Relaxed structures from a DFT study of these cases:
- MoOF4 adsorbed on a full inhibitor layer of (dimethylamino)trimethylsilane (bound by SiMe3(NMe2) + H* → SiC3H9* + C2H7N; 2.8 per nm²) on amorphous SiO2 with 4.1 OH per nm²
- the reaction MoOF4 → MoOF3* + F* at a full inhibitor layer of (dimethylamino)trimethylsilane (bound by SiMe3(NMe2) + H* → SiC3H9* + C2H7N; 2.8 per nm²) on amorphous SiO2 with 4.1 OH per nm²
- the reaction O-[C3H9Si]* + MoOF4 → O-MoOF3* + [C3H9Si]F at a full inhibitor layer of (dimethylamino)trimethylsilane (bound by SiMe3(NMe2) + H* → SiC3H9* + C2H7N; 2.8 per nm²) on amorphous SiO2 with 4.1 OH per nm²
- the reaction O-H* + MoOF4 → O-MoOF3* + HF at a full inhibitor layer of (dimethylamino)trimethylsilane (bound by SiMe3(NMe2) + H* → SiC3H9* + C2H7N; 2.8 per nm²) on amorphous SiO2 with 4.1 OH per nm²
- MoOF4 adsorbed on a full inhibitor layer of (dimethylamino)trimethylsilane (bound by SiMe3(NMe2) + H* → SiC3H9* + C2H7N; 2.8 per nm²), less one molecule per cell, on amorphous SiO2 with 4.1 OH per nm²
- the reaction MoOF4 → MoOF3* + F* at a full inhibitor layer of (dimethylamino)trimethylsilane (bound by SiMe3(NMe2) + H* → SiC3H9* + C2H7N; 2.8 per nm²), less one molecule per cell, on amorphous SiO2 with 4.1 OH per nm²
- the reaction O-H* + MoOF4 → O-MoOF3* + HF at a full inhibitor layer of (dimethylamino)trimethylsilane (bound by SiMe3(NMe2) + H* → SiC3H9* + C2H7N; 2.8 per nm²), less one molecule per cell, on amorphous SiO2 with 4.1 OH per nm²
- the reaction O-[C3H9Si]* + MoOF4 → O-MoOF3* + [C3H9Si]F at a full inhibitor layer of (dimethylamino)trimethylsilane (bound by SiMe3(NMe2) + H* → SiC3H9* + C2H7N; 2.8 per nm²), less one molecule per cell, on amorphous SiO2 with 4.1 OH per nm²

They can include metastable forms and reference structures, such as a clean host or a free molecule. Learned potentials proposed many of the starting structures, and made any amorphous part.

A slab (C9H36O60Si32), relaxed in r2SCAN+rVV10 with the first 34 atoms held:
137
Lattice="12.0481 0 0 -0.1842 12.0409 0 0 0 27.5" pbc="T T F"
H 6.495 8.504 6
H 1.397 2.37 6.221
H 5.891 4.253 6.189
H 11.44 11.547 6.235
O 0.269 11.591 6.618
O 0.771 2.226 6.933
O 8.161 3.645 7.092
H 10.633 4.226 7.212
Si 6.606 3.958 7.436
Si 6.571 8.685 7.449
Si 0.771 0.764 7.654
O 7.192 10.182 7.743
H 2.94 4.14 7.884
Si 9.444 3.98 8.027
O 5.941 2.668 8.148
O 7.549 7.546 8.092
O 5.076 8.57 8.086
O 2.237 0.405 8.21
O 6.488 5.182 8.481
O 9.145 0.083 8.704
O 11.695 0.874 8.784
O 9.067 5.368 8.81
O 3.884 10.753 8.875
O 9.703 2.679 8.951
Si 7.654 6.183 8.968
Si 7.948 10.878 9
Si 3.326 0.06 9.347
Si 10.2 1.178 9.301
Si 4.285 9.267 9.312
O 8.806 9.659 9.647
O 2.968 8.441 9.835
O 6.863 11.426 10.101
O 5.329 9.28 10.562
O 2.308 11.819 10.685
Si 3.013 4.302 9.327
O 3.04 5.898 9.453
O 4.472 1.161 9.661
Si 5.356 2.516 9.656
O 4.373 3.74 9.99
O 1.795 3.616 10.149
O 7.289 6.453 10.516
Si 2.86 7.019 10.569
O 6.542 2.639 10.759
O 10.337 1.099 10.907
Si 9.213 9.479 11.211
O 1.414 6.775 11.26
O 10.693 10.013 11.5
O 11.738 3.275 11.555
O 4.139 7.038 11.584
O 9.041 3.186 11.745
Si 1.306 3.326 11.669
O 9.007 7.962 11.704
Si 7.115 11.476 11.719
Si 10.451 2.373 11.916
Si 7.671 7.079 11.943
Si 4.971 8.406 11.919
Si 7.601 2.463 11.965
Si 1.994 0.294 12.13
O 7.898 0.88 12.071
O 8.204 10.369 12.091
O 1.97 1.929 12.201
O 0.31 11.832 12.372
O 6.41 7.963 12.531
O 1.716 4.583 12.642
Si 1.184 6.13 12.737
Si 11.38 10.639 12.826
O 5.917 11.215 12.782
O 3.99 9.258 12.877
O 7.985 5.951 13.046
O 11.727 6.135 13.334
O 2.741 11.624 13.256
O 10.691 1.876 13.423
O 7.071 2.876 13.441
O 0.186 9.395 13.414
O 1.946 7.222 13.687
O 10.3 11.314 13.847
Si 3.353 10.287 13.956
Si 1.134 8.482 14.363
Si 5.929 11.324 14.427
Si 10.211 0.76 14.492
Si 8.352 6.159 14.621
H 4.25 3.516 14.672
O 9.713 7.037 14.717
O 6.086 0.851 14.805
O 8.665 1.148 14.827
Si 7.261 1.95 14.777
H 5.202 5.001 14.783
H 6.63 7.546 14.821
H 1.892 1.804 14.942
Si 11.243 6.541 14.86
O 2.27 9.505 14.883
O 4.52 10.74 14.956
O 7.122 10.532 15.147
H 0.811 3.19 15.181
C 4.613 4.284 15.36
O 8.726 4.789 15.386
O 7.115 6.909 15.356
O 0.133 7.762 15.414
C 1.374 2.406 15.693
H 8.049 4.16 15.712
H 3.739 4.813 15.749
O 11.026 0.86 15.856
H 10.571 4.779 15.926
O 11.39 5.296 15.876
O 7.031 2.915 16.06
H 2.137 2.899 16.297
H 9.262 8.588 16.37
H 9.963 10.204 16.354
H 1.332 11.285 16.558
Si 5.616 3.553 16.744
Si 0.263 1.372 16.765
C 9.222 9.567 16.842
Si 7.531 10.314 16.766
H 4.41 1.387 16.939
H 6.165 8.259 17.108
H 8.565 0.549 17.349
C 0.959 11.895 17.384
H 6.808 0.466 17.53
H 6.736 5.64 17.47
H 5.243 9.72 17.489
C 4.682 2.199 17.616
C 6.226 9.249 17.56
C 7.553 11.951 17.661
H 11.131 3.273 17.831
H 9.521 9.454 17.888
H 2.001 0.125 18.005
H 3.759 2.612 18.033
C 6.201 4.825 17.96
H 0.295 11.269 17.985
C 11.617 2.359 18.18
H 5.255 1.784 18.447
H 5.35 5.263 18.488
H 6.455 9.115 18.621
H 10.882 1.775 18.739
H 6.86 4.375 18.706
H 7.666 11.757 18.732
H 0.358 2.657 18.876

A slab (C9F4H36MoO61Si32), relaxed in r2SCAN+rVV10 with the first 34 atoms held:
143
Lattice="12.0481 0 0 -0.1842 12.0409 0 0 0 27.5" pbc="T T F"
H 6.495 8.504 6
H 1.397 2.37 6.221
H 5.891 4.253 6.189
H 11.44 11.547 6.235
O 0.269 11.591 6.618
O 0.771 2.226 6.933
O 8.161 3.645 7.092
H 10.633 4.226 7.212
Si 6.606 3.958 7.436
Si 6.571 8.685 7.449
Si 0.771 0.764 7.654
O 7.192 10.182 7.743
H 2.94 4.14 7.884
Si 9.444 3.98 8.027
O 5.941 2.668 8.148
O 7.549 7.546 8.092
O 5.076 8.57 8.086
O 2.237 0.405 8.21
O 6.488 5.182 8.481
O 9.145 0.083 8.704
O 11.695 0.874 8.784
O 9.067 5.368 8.81
O 3.884 10.753 8.875
O 9.703 2.679 8.951
Si 7.654 6.183 8.968
Si 7.948 10.878 9
Si 3.326 0.06 9.347
Si 10.2 1.178 9.301
Si 4.285 9.267 9.312
O 8.806 9.659 9.647
O 2.968 8.441 9.835
O 6.863 11.426 10.101
O 5.329 9.28 10.562
O 2.308 11.819 10.685
Si 3.003 4.302 9.33
O 3.021 5.898 9.459
O 4.472 1.161 9.661
Si 5.354 2.519 9.656
O 4.366 3.74 9.989
O 1.784 3.62 10.155
O 7.304 6.457 10.518
Si 2.856 7.022 10.576
O 6.548 2.653 10.749
O 10.333 1.099 10.909
Si 9.218 9.489 11.21
O 1.415 6.782 11.286
O 10.696 10.04 11.476
O 11.744 3.253 11.59
O 4.143 7.034 11.581
Si 1.312 3.322 11.681
O 9.021 7.971 11.714
Si 7.114 11.475 11.718
O 9.047 3.179 11.775
Si 10.452 2.353 11.945
Si 7.683 7.085 11.945
Si 4.978 8.401 11.915
Si 7.596 2.466 11.964
Si 2.01 0.309 12.13
O 7.89 0.883 12.058
O 8.21 10.375 12.092
O 2.009 1.942 12.208
O 0.309 11.886 12.356
O 6.417 7.962 12.529
O 1.72 4.581 12.654
Si 1.19 6.122 12.758
Si 11.401 10.669 12.791
O 5.921 11.207 12.783
O 3.992 9.255 12.861
O 8 5.955 13.049
O 2.754 11.626 13.248
O 0.27 9.433 13.303
O 7.031 2.87 13.43
O 11.729 6.108 13.371
O 10.685 1.846 13.451
O 1.935 7.212 13.718
O 10.325 11.295 13.846
Si 3.371 10.291 13.942
Si 1.151 8.527 14.317
Si 5.937 11.309 14.43
Si 10.174 0.73 14.512
Si 8.333 6.139 14.63
O 6.047 0.836 14.807
O 8.616 1.127 14.777
Si 7.217 1.935 14.762
O 9.703 6.982 14.767
Si 11.26 6.615 14.858
H 6.633 7.551 14.86
O 2.297 9.507 14.865
H 4.086 3.331 14.962
H 4.872 4.917 15.032
O 4.534 10.713 14.953
O 7.137 10.527 15.145
H 1.904 1.231 15.227
O 0.065 7.914 15.345
O 8.628 4.719 15.367
O 7.094 6.873 15.366
C 4.426 4.123 15.636
H 7.862 4.129 15.61
H 1.046 2.707 15.697
O 10.886 0.815 15.926
O 6.987 2.913 16.035
O 11.534 5.472 15.973
C 1.473 1.775 16.074
H 3.539 4.533 16.127
H 0.344 10.503 16.075
H 9.886 9.872 16.159
H 9.526 4.161 16.4
H 9.077 8.375 16.628
H 2.29 2.036 16.747
Si 7.533 10.303 16.772
Si 0.17 0.742 16.916
Si 5.627 3.473 16.898
C 9.163 9.436 16.851
C 0.514 11.003 17.028
F 10.015 3.728 17.142
H 6.008 8.358 17.093
H 8.725 0.481 17.335
H 4.61 1.229 17.258
H 1.575 10.897 17.265
H 6.965 0.522 17.49
H 6.688 5.644 17.467
H 5.219 9.876 17.547
C 6.163 9.327 17.57
C 7.666 11.946 17.639
F 0.69 4.072 17.849
F 9.812 6.285 17.758
H -0.057 10.459 17.781
C 4.884 2.083 17.881
Mo 11.471 5.424 17.864
H 9.57 9.527 17.862
C 6.301 4.785 18.017
O 0.357 6.723 18.299
H 3.974 2.45 18.365
C 11.701 1.295 18.61
H 11.191 2.254 18.625
H 7.109 4.387 18.638
H 6.412 9.136 18.618
H 5.555 1.74 18.671
H 5.517 5.148 18.686
H 7.748 11.758 18.714
H 11.026 0.546 19.033
H 0.52 1.363 19.271
F 10.886 4.75 19.487

A slab (C9F3H35MoO61Si32), relaxed in r2SCAN+rVV10 with the first 34 atoms held:
141
Lattice="12.0481 0 0 -0.1842 12.0409 0 0 0 27.5" pbc="T T F"
H 6.495 8.504 6
H 1.397 2.37 6.221
H 5.891 4.253 6.189
H 11.44 11.547 6.235
O 0.269 11.591 6.618
O 0.771 2.226 6.933
O 8.161 3.645 7.092
H 10.633 4.226 7.212
Si 6.606 3.958 7.436
Si 6.571 8.685 7.449
Si 0.771 0.764 7.654
O 7.192 10.182 7.743
H 2.94 4.14 7.884
Si 9.444 3.98 8.027
O 5.941 2.668 8.148
O 7.549 7.546 8.092
O 5.076 8.57 8.086
O 2.237 0.405 8.21
O 6.488 5.182 8.481
O 9.145 0.083 8.704
O 11.695 0.874 8.784
O 9.067 5.368 8.81
O 3.884 10.753 8.875
O 9.703 2.679 8.951
Si 7.654 6.183 8.968
Si 7.948 10.878 9
Si 3.326 0.06 9.347
Si 10.2 1.178 9.301
Si 4.285 9.267 9.312
O 8.806 9.659 9.647
O 2.968 8.441 9.835
O 6.863 11.426 10.101
O 5.329 9.28 10.562
O 2.308 11.819 10.685
Si 3.011 4.301 9.331
O 3.022 5.897 9.464
O 4.471 1.163 9.662
Si 5.36 2.516 9.66
O 4.375 3.742 9.989
O 1.797 3.614 10.161
O 7.288 6.463 10.511
Si 2.858 7.023 10.579
O 6.545 2.641 10.767
O 10.336 1.093 10.907
Si 9.219 9.477 11.206
O 1.418 6.784 11.291
O 10.705 10.011 11.463
O 11.742 3.257 11.574
O 4.142 7.037 11.586
Si 1.308 3.32 11.68
O 9.016 7.961 11.704
Si 7.12 11.469 11.719
O 9.05 3.172 11.769
Si 10.456 2.352 11.936
Si 7.674 7.082 11.94
Si 4.977 8.406 11.918
Si 7.602 2.458 11.979
Si 2.004 0.302 12.13
O 7.899 0.874 12.07
O 8.217 10.369 12.088
O 1.992 1.936 12.22
O 0.308 11.863 12.347
O 6.417 7.97 12.528
O 1.705 4.577 12.661
Si 1.183 6.122 12.759
Si 11.404 10.643 12.778
O 5.927 11.197 12.785
O 3.988 9.256 12.868
O 7.979 5.944 13.03
O 0.268 9.412 13.308
O 2.742 11.624 13.257
O 10.71 1.837 13.437
O 11.713 6.121 13.355
O 7.074 2.858 13.457
O 1.929 7.201 13.732
O 10.315 11.273 13.817
Si 3.367 10.291 13.949
Si 1.148 8.517 14.33
Si 5.948 11.304 14.432
Si 10.22 0.709 14.492
Si 8.318 6.122 14.615
O 9.666 7.043 14.711
O 6.108 0.828 14.813
O 8.68 1.115 14.82
Si 7.28 1.932 14.793
H 4.253 3.408 14.755
Si 11.205 6.641 14.821
H 6.622 7.541 14.831
H 5.103 4.954 14.874
O 2.29 9.504 14.877
O 4.531 10.731 14.954
O 7.131 10.493 15.148
O 8.728 4.766 15.347
O 7.079 6.869 15.348
C 4.577 4.189 15.449
O 0.054 7.896 15.355
H 1.715 2.356 15.658
H 8.091 4.145 15.749
O 11.033 0.742 15.856
H 3.679 4.648 15.874
O 11.449 5.47 15.938
H 0.298 3.29 16.046
O 7.054 2.876 16.086
H 1.729 11.604 16.131
H 9.911 9.965 16.216
C 1.013 2.577 16.469
H 9.154 8.418 16.594
Si 5.646 3.494 16.804
Si 7.52 10.268 16.774
C 9.189 9.47 16.87
Si 0.127 1.025 17.013
H 4.479 1.311 17.031
H 6.08 8.259 17.091
C 1.149 11.658 17.053
H 0.656 10.693 17.197
H 8.601 0.489 17.342
H 1.59 3.044 17.269
H 6.845 0.438 17.525
H 6.737 5.611 17.479
F 1.47 5.711 17.479
H 5.218 9.746 17.514
C 6.185 9.237 17.56
C 4.745 2.134 17.698
C 7.579 11.908 17.657
F 10.303 4.092 17.817
Mo 11.729 5.275 17.76
H 9.564 9.537 17.895
H 1.859 11.792 17.874
C 6.245 4.784 17.992
H 3.818 2.541 18.113
H 5.324 1.734 18.532
O 11.121 6.651 18.452
C 11.311 1.16 18.649
H 10.508 1.896 18.636
H 5.405 5.199 18.556
H 6.423 9.071 18.614
H 6.95 4.354 18.708
H 7.691 11.717 18.729
H 10.882 0.19 18.916
F 0.358 4.249 19.162
H 12.013 1.443 19.436

A slab (C9H36O60Si32), relaxed in r2SCAN+rVV10 with the first 34 atoms held:
137
Lattice="12.0481 0 0 -0.1842 12.0409 0 0 0 27.5" pbc="T T F"
H 6.495 8.504 6
H 1.397 2.37 6.221
H 5.891 4.253 6.189
H 11.44 11.547 6.235
O 0.269 11.591 6.618
O 0.771 2.226 6.933
O 8.161 3.645 7.092
H 10.633 4.226 7.212
Si 6.606 3.958 7.436
Si 6.571 8.685 7.449
Si 0.771 0.764 7.654
O 7.192 10.182 7.743
H 2.94 4.14 7.884
Si 9.444 3.98 8.027
O 5.941 2.668 8.148
O 7.549 7.546 8.092
O 5.076 8.57 8.086
O 2.237 0.405 8.21
O 6.488 5.182 8.481
O 9.145 0.083 8.704
O 11.695 0.874 8.784
O 9.067 5.368 8.81
O 3.884 10.753 8.875
O 9.703 2.679 8.951
Si 7.654 6.183 8.968
Si 7.948 10.878 9
Si 3.326 0.06 9.347
Si 10.2 1.178 9.301
Si 4.285 9.267 9.312
O 8.806 9.659 9.647
O 2.968 8.441 9.835
O 6.863 11.426 10.101
O 5.329 9.28 10.562
O 2.308 11.819 10.685
Si 3.012 4.303 9.329
O 3.032 5.898 9.462
O 4.471 1.161 9.661
Si 5.357 2.515 9.657
O 4.375 3.742 9.99
O 1.797 3.613 10.152
O 7.29 6.451 10.516
Si 2.857 7.023 10.577
O 6.541 2.635 10.764
O 10.341 1.098 10.906
Si 9.218 9.474 11.207
O 1.414 6.784 11.277
O 10.705 10.002 11.478
O 11.741 3.276 11.564
O 4.138 7.041 11.588
O 9.046 3.184 11.74
Si 1.309 3.329 11.673
O 9.01 7.958 11.701
Si 7.121 11.471 11.719
Si 10.455 2.37 11.916
Si 7.672 7.079 11.943
Si 4.972 8.409 11.922
Si 7.607 2.46 11.965
Si 1.997 0.298 12.13
O 7.905 0.876 12.073
O 8.213 10.366 12.087
O 1.974 1.933 12.207
O 0.311 11.835 12.366
O 6.412 7.966 12.529
O 1.721 4.587 12.645
Si 1.19 6.134 12.754
Si 11.388 10.63 12.804
O 5.926 11.206 12.783
O 3.992 9.262 12.881
O 7.986 5.954 13.05
O 2.747 11.632 13.255
O 10.689 1.865 13.422
O 7.094 2.871 13.447
O 11.736 6.131 13.363
O 0.205 9.393 13.387
O 1.953 7.225 13.705
O 10.285 11.291 13.808
Si 3.356 10.297 13.956
Si 1.142 8.497 14.362
Si 5.939 11.318 14.428
Si 10.224 0.729 14.476
H 4.276 3.524 14.605
Si 8.354 6.172 14.623
H 5.259 4.99 14.703
O 9.712 7.055 14.715
O 6.11 0.845 14.803
Si 7.284 1.944 14.782
H 6.643 7.574 14.829
O 8.691 1.143 14.851
Si 11.244 6.57 14.878
O 2.271 9.523 14.886
H 0.641 3.241 15.017
O 4.525 10.747 14.956
H 1.877 1.978 15.156
O 7.125 10.518 15.152
C 4.649 4.296 15.284
O 8.73 4.806 15.396
O 7.117 6.922 15.356
O 0.129 7.8 15.415
C 1.202 2.625 15.722
H 8.052 4.171 15.711
H 3.782 4.85 15.655
O 11.099 0.761 15.808
O 11.395 5.359 15.933
H 10.588 4.83 16.005
O 7.042 2.912 16.06
H 1.813 3.304 16.32
H 9.296 8.636 16.346
H 9.966 10.264 16.419
Si 5.607 3.559 16.698
H 4.377 1.404 16.846
Si 0.065 1.62 16.796
Si 7.523 10.308 16.775
C 9.227 9.592 16.86
H 6.223 8.214 17.147
H 1.447 11.781 17.13
H 10.204 3.105 17.335
H 8.489 0.571 17.356
H 5.235 9.653 17.44
C 4.625 2.218 17.531
H 6.731 5.631 17.465
H 6.738 0.429 17.553
C 6.231 9.222 17.562
C 7.502 11.945 17.672
C 1.02 0.368 17.783
H 3.685 2.643 17.894
C 11.036 2.673 17.898
C 6.165 4.825 17.934
H 9.506 9.436 17.906
H 0.163 11.753 18.342
H 5.148 1.801 18.393
H 11.59 3.495 18.353
H 5.301 5.277 18.428
H 1.69 0.849 18.5
H 6.427 9.138 18.634
H 10.599 2.072 18.699
H 6.788 4.366 18.705
H 7.633 11.75 18.741

A slab (C9F4H36MoO61Si32), relaxed in r2SCAN+rVV10 with the first 34 atoms held:
143
Lattice="12.0481 0 0 -0.1842 12.0409 0 0 0 27.5" pbc="T T F"
H 6.495 8.504 6
H 1.397 2.37 6.221
H 5.891 4.253 6.189
H 11.44 11.547 6.235
O 0.269 11.591 6.618
O 0.771 2.226 6.933
O 8.161 3.645 7.092
H 10.633 4.226 7.212
Si 6.606 3.958 7.436
Si 6.571 8.685 7.449
Si 0.771 0.764 7.654
O 7.192 10.182 7.743
H 2.94 4.14 7.884
Si 9.444 3.98 8.027
O 5.941 2.668 8.148
O 7.549 7.546 8.092
O 5.076 8.57 8.086
O 2.237 0.405 8.21
O 6.488 5.182 8.481
O 9.145 0.083 8.704
O 11.695 0.874 8.784
O 9.067 5.368 8.81
O 3.884 10.753 8.875
O 9.703 2.679 8.951
Si 7.654 6.183 8.968
Si 7.948 10.878 9
Si 3.326 0.06 9.347
Si 10.2 1.178 9.301
Si 4.285 9.267 9.312
O 8.806 9.659 9.647
O 2.968 8.441 9.835
O 6.863 11.426 10.101
O 5.329 9.28 10.562
O 2.308 11.819 10.685
Si 2.986 4.287 9.342
O 2.932 5.879 9.512
O 4.464 1.168 9.66
Si 5.351 2.521 9.655
O 4.371 3.754 9.981
O 1.797 3.557 10.175
O 7.296 6.432 10.523
Si 2.874 7.034 10.607
O 6.537 2.631 10.757
O 10.339 1.085 10.903
Si 9.24 9.449 11.205
O 1.479 6.902 11.411
O 10.73 9.946 11.536
O 11.704 3.284 11.568
O 4.194 7.015 11.563
Si 1.27 3.312 11.692
O 9.012 7.932 11.704
Si 7.129 11.443 11.717
O 9.029 3.144 11.778
Si 10.446 2.345 11.938
Si 7.652 7.081 11.949
Si 4.989 8.404 11.902
Si 7.579 2.443 11.977
O 7.863 0.858 12.098
O 8.25 10.365 12.074
Si 2.014 0.257 12.157
O 1.863 1.886 12.24
O 6.438 8.036 12.492
O 0.438 11.589 12.544
O 1.695 4.589 12.649
Si 1.112 6.126 12.782
O 3.954 9.234 12.809
O 5.959 11.109 12.788
Si 11.333 10.528 12.929
O 11.572 5.995 13.046
O 7.846 5.998 13.127
O 2.933 11.729 13.207
O 10.761 1.736 13.385
O 7.022 2.868 13.439
O -0.117 9.216 13.684
O 10.211 11.267 13.849
Si 3.412 10.323 13.87
O 1.632 7.133 13.967
H 4.061 2.973 14.438
O 10.247 4.187 14.405
Si 10.831 5.688 14.446
Si 5.985 11.237 14.43
Si 10.186 0.721 14.495
H 4.833 4.559 14.51
Si 1.064 8.547 14.553
Si 8.126 6.376 14.701
O 9.704 6.804 14.748
O 2.23 9.629 14.694
O 6.117 0.764 14.773
O 8.674 1.244 14.832
Si 7.212 1.941 14.773
H 7.123 8.404 14.816
O 4.578 10.628 14.931
C 4.284 3.817 15.097
H 9.53 4.075 15.05
O 7.159 7.539 15.242
O 7.187 10.471 15.175
H 1.667 2.239 15.384
H 3.337 4.272 15.395
O 8.059 5.125 15.701
O 11.925 5.747 15.673
H 0.307 3.262 15.787
H 7.425 4.39 15.785
O 10.989 0.742 15.866
O 6.817 2.877 16.038
F 0.522 8.321 16.013
C 1.032 2.563 16.214
H 1.632 11.499 16.214
H 10.037 10.184 16.349
H 9.35 8.565 16.457
Si 5.262 3.306 16.595
H 4.344 1.005 16.835
Si 7.623 10.334 16.817
H 1.68 3.071 16.931
C 9.309 9.567 16.88
Si 0.123 1.11 16.958
C 1.078 11.696 17.133
H 5.888 5.622 17.236
F 1.994 5.776 17.192
H 8.703 0.588 17.287
H 6.205 8.345 17.302
H 0.529 10.787 17.391
H 6.948 0.533 17.491
C 4.508 1.862 17.49
F 10.709 4.41 17.482
Mo 0.182 5.493 17.481
H 5.331 9.854 17.589
C 7.688 12.012 17.625
C 5.513 4.734 17.749
C 6.301 9.359 17.687
H 3.542 2.161 17.905
H 9.635 9.501 17.923
H 1.81 11.876 17.924
H 4.556 4.998 18.207
O 11.687 6.856 18.246
H 5.131 1.545 18.33
H 10.568 2.22 18.493
H 6.215 4.486 18.548
C 11.347 1.463 18.582
H 7.81 11.852 18.701
H 6.534 9.301 18.754
F 0.743 4.373 18.861
H 10.893 0.546 18.967
H 0.022 1.815 19.32

A slab (C9F4H36MoO61Si32), relaxed in r2SCAN+rVV10 with the first 34 atoms held:
143
Lattice="12.0481 0 0 -0.1842 12.0409 0 0 0 27.5" pbc="T T F"
H 6.495 8.504 6
H 1.397 2.37 6.221
H 5.891 4.253 6.189
H 11.44 11.547 6.235
O 0.269 11.591 6.618
O 0.771 2.226 6.933
O 8.161 3.645 7.092
H 10.633 4.226 7.212
Si 6.606 3.958 7.436
Si 6.571 8.685 7.449
Si 0.771 0.764 7.654
O 7.192 10.182 7.743
H 2.94 4.14 7.884
Si 9.444 3.98 8.027
O 5.941 2.668 8.148
O 7.549 7.546 8.092
O 5.076 8.57 8.086
O 2.237 0.405 8.21
O 6.488 5.182 8.481
O 9.145 0.083 8.704
O 11.695 0.874 8.784
O 9.067 5.368 8.81
O 3.884 10.753 8.875
O 9.703 2.679 8.951
Si 7.654 6.183 8.968
Si 7.948 10.878 9
Si 3.326 0.06 9.347
Si 10.2 1.178 9.301
Si 4.285 9.267 9.312
O 8.806 9.659 9.647
O 2.968 8.441 9.835
O 6.863 11.426 10.101
O 5.329 9.28 10.562
O 2.308 11.819 10.685
Si 2.993 4.293 9.329
O 3.001 5.889 9.459
O 4.478 1.163 9.668
Si 5.359 2.526 9.671
O 4.364 3.745 9.986
O 1.784 3.581 10.145
O 7.306 6.455 10.514
Si 2.856 7.018 10.574
O 6.512 2.687 10.829
O 10.302 1.072 10.908
Si 9.253 9.498 11.195
O 1.419 6.782 11.286
O 10.749 9.996 11.444
O 11.731 3.214 11.579
O 4.155 7.024 11.564
Si 1.301 3.289 11.67
O 9.033 7.988 11.7
Si 7.11 11.447 11.727
O 9.04 3.147 11.821
Si 7.679 7.128 11.917
Si 4.967 8.401 11.912
Si 10.449 2.312 11.953
Si 7.581 2.459 12.029
Si 2.019 0.277 12.139
O 7.815 0.875 12.09
O 8.278 10.416 12.084
O 1.986 1.909 12.214
O 0.339 11.801 12.37
O 6.431 8.018 12.477
O 1.705 4.552 12.628
Si 1.175 6.094 12.742
Si 11.46 10.558 12.785
O 5.956 11.112 12.821
O 3.964 9.223 12.868
O 8 6.038 13.052
O 2.766 11.588 13.249
O 11.704 6.112 13.316
O 0.268 9.295 13.307
O 10.71 1.76 13.437
O 7.148 2.822 13.584
O 1.954 7.132 13.733
O 10.41 11.168 13.869
Si 3.337 10.24 13.963
Si 1.14 8.413 14.358
Si 10.279 0.61 14.497
Si 5.934 11.213 14.469
Si 8.199 6.374 14.633
O 8.695 0.859 14.736
H 7.349 4.366 14.663
Si 7.368 1.756 14.836
O 6.126 0.744 14.856
H 1.884 0.975 14.922
Si 11.315 6.399 14.901
H 7.27 8.444 14.887
O 2.25 9.462 14.884
O 9.735 6.685 14.953
O 4.503 10.675 14.971
O 7.231 7.523 15.182
O 7.084 10.369 15.218
O 7.704 4.978 15.333
O 0.078 7.744 15.382
H 1.405 2.579 15.496
C 1.679 1.569 15.814
O 11.782 5.179 15.833
O 11.012 0.764 15.894
H 11.137 4.477 16.01
H 9.739 9.613 16.061
O 7.34 2.588 16.228
F 9.772 3.433 16.215
H 2.614 1.637 16.371
H 0.121 10.389 16.561
Si 0.328 0.802 16.834
C 9.139 9.371 16.942
Si 7.478 10.201 16.873
H 9.071 8.286 17.011
H 4.17 3.426 17.094
H 5.995 8.243 17.23
Mo 8.232 3.845 17.291
C 0.519 11.078 17.31
H 8.65 0.393 17.361
H 1.589 10.884 17.395
H 4.254 0.33 17.619
H 6.897 0.436 17.619
F 9.13 5.454 17.554
H 5.162 9.759 17.607
C 6.115 9.229 17.679
C 7.605 11.857 17.705
H 9.689 9.728 17.816
F 6.695 4.67 17.873
H 2.685 3.537 18.043
H 11.836 2.891 18.05
C 3.776 3.544 18.106
C 11.988 1.844 18.323
H 0.053 10.815 18.263
H 4.085 4.527 18.465
O 8.684 2.978 18.63
C 3.983 0.497 18.665
H 6.34 9.093 18.741
H 2.915 0.294 18.77
H 11.082 1.494 18.823
H 7.752 11.672 18.774
H 0.755 1.804 19.05
Si 4.401 2.215 19.24
F 6.014 2.295 19.237
H 4.332 11.8 19.271
C 3.844 2.491 20.989
H 2.754 2.478 21.061
H 4.188 3.459 21.359
H 4.232 1.719 21.657
